Relaxed point defects in Rb3NbS3Te (Pnma)

Each is one defect in a periodic cell, named by the atoms that it adds and removes. Nearby atoms may have rearranged, and its site needn't be the most stable one. Unless it was free, the lattice is the bulk crystal's, which may come from another functional.

One Nb vacancy (Nb7Rb24S24Te8, net moment 1 μB), relaxed in r2SCAN+rVV10:
63
Lattice="-9.9301 0 -10.0731 0 0 20.1462 19.8603 10.9981 10.0731" pbc="T T T"
Nb -2.816 2.749 -4.911
Rb -5.764 0.566 -2.759
S -3.083 2.75 -2.655
Rb -0.669 4.992 -2.186
Nb 2.116 2.749 -0.152
S -6.682 0.527 0.517
S 3.244 4.62 0.456
Rb -4.009 2.752 0.557
Te -0.318 2.749 0.901
Rb 10.509 10.497 2.217
S 8.014 8.245 2.466
Rb 5.542 6.04 2.879
Te 4.695 2.749 4.102
Rb 1.118 2.749 4.455
S 8.251 4.609 4.517
S -1.722 0.874 4.608
Nb -2.822 2.75 5.242
S 11.514 10.109 5.482
Rb 8.714 8.182 5.659
Te 5.146 8.203 5.991
Rb -5.61 0.501 7.264
Rb 4.164 4.933 7.312
S -3.042 2.75 7.513
S 1.651 2.748 7.645
Rb -0.645 0.434 7.794
Rb -0.644 5.065 7.794
Te 10.173 8.24 9.19
Rb 13.734 8.245 9.523
S 6.65 6.427 9.642
S 16.58 10.069 9.641
Te 2.215 2.749 10.025
Nb 7.765 8.283 10.28
S -6.686 0.879 10.53
S 3.246 4.973 10.588
Rb -3.851 2.749 10.689
Rb 10.508 5.999 12.29
Rb 10.557 10.481 12.261
S 8.014 8.253 12.54
S 12.941 8.217 12.713
Rb 5.548 6.018 12.921
Rb 15.478 10.48 12.92
Te 4.691 2.749 14.245
S -1.68 0.889 14.592
Rb 1.177 2.748 14.589
S 8.208 4.625 14.681
Nb 12.667 8.248 14.961
S 1.644 6.341 15.534
S 11.575 10.157 15.532
S 11.513 6.389 15.555
Rb 8.714 8.316 15.732
Te 5.147 8.293 16.064
Rb 4.32 4.998 17.338
S 1.879 2.749 17.733
Rb -0.671 0.507 17.961
Te 10.174 8.257 19.263
Rb 13.734 8.251 19.597
S 6.677 6.295 19.777
S 16.606 10.201 19.777
Nb 7.765 8.214 20.353
Rb 10.556 6.015 22.335
S 12.94 8.279 22.787
Rb 15.471 10.457 23.025
Nb 12.667 8.249 25.035
